Relaxed point defects in W5Al2B4 (Immm)

Each is one defect in a periodic cell, named by the atoms that it adds and removes. Nearby atoms may have rearranged, and its site needn't be the most stable one. Unless it was free, the lattice is the bulk crystal's, which may come from another functional.

One Al vacancy (Al17B36W45), relaxed in r2SCAN:
98
Lattice="0 0 9.3465 -4.7723 12.7758 -4.6733 -19.0891 25.5516 0" pbc="T T T"
W -4.772 12.775 -4.669
W -6.353 14.443 -3.116
B -7.949 16.175 -3.116
B -12.711 23.175 -3.116
W -15.907 25.563 -3.116
W -17.498 29.708 -3.116
Al -20.665 32.636 -3.116
Al -12.885 19.791 -1.705
B -4.772 10.34 -1.561
W -7.948 12.781 -1.562
W -4.772 12.775 -1.562
B -7.948 15.197 -1.557
W -9.545 16.937 -1.558
B -12.723 22.16 -1.555
W -17.498 27.216 -1.557
B -19.089 28.944 -1.553
Al -19.089 31.228 -1.552
W -14.317 23.92 -1.547
W -22.258 34.16 -1.545
W -1.587 4.129 0.005
Al -4.772 7.081 0.014
B -4.772 9.369 0.002
W -6.36 11.11 -0.004
W -6.363 14.44 -0.001
W -9.545 14.458 -0.001
B -11.141 16.189 -0.004
B -7.948 16.189 -0.004
Al -11.178 18.498 -0.041
W -14.317 21.408 -0.013
B -15.908 23.134 -0.002
B -12.726 23.134 -0.002
W -15.914 25.557 0.004
B -19.089 27.975 0.013
W -17.502 29.681 0.005
Al -20.521 32.566 0.147
Al -3.165 5.684 1.558
W -6.377 8.629 1.558
B -4.772 10.356 1.558
W -7.954 12.788 1.558
B -11.133 15.207 1.558
B -7.956 15.207 1.558
W -9.545 16.947 1.558
Al -12.741 19.86 1.558
B -15.902 22.146 1.558
B -12.731 22.146 1.558
W -17.499 23.87 1.558
W -14.317 23.888 1.558
W -17.508 27.219 1.558
B -19.089 29.027 1.558
W -22.257 34.18 1.558
Al -20.521 32.566 2.969
W -1.587 4.129 3.111
Al -4.772 7.081 3.101
B -4.772 9.369 3.114
W -6.36 11.11 3.12
W -6.363 14.44 3.116
W -9.545 14.458 3.117
B -11.141 16.189 3.119
B -7.948 16.189 3.119
W -14.317 21.408 3.128
B -15.908 23.134 3.118
B -12.726 23.134 3.118
W -15.914 25.557 3.111
B -19.089 27.975 3.102
W -17.502 29.681 3.111
Al -11.178 18.498 3.156
Al -3.139 5.722 4.632
W -6.375 8.609 4.66
B -4.772 10.34 4.676
W -7.948 12.781 4.678
B -11.141 15.197 4.673
B -7.948 15.197 4.673
W -9.545 16.937 4.674
B -15.911 22.16 4.67
B -12.723 22.16 4.67
W -17.502 23.886 4.669
W -14.317 23.92 4.662
W -17.498 27.216 4.672
B -19.089 28.944 4.669
Al -19.089 31.228 4.667
W -22.258 34.16 4.66
Al -12.885 19.791 4.82
W 0 0.002 6.231
W -1.591 4.156 6.231
Al -4.772 7.052 6.231
B -4.772 9.353 6.231
W -6.362 11.094 6.231
W -9.545 14.447 6.231
B -11.14 16.175 6.231
Al -11.152 18.459 6.231
W -14.317 21.536 6.231
B -15.923 23.175 6.231
B -19.089 27.971 6.231
Al -3.139 5.722 7.83
W -6.375 8.609 7.802
B -11.141 15.197 7.789
B -15.911 22.16 7.792
W -17.502 23.886 7.793
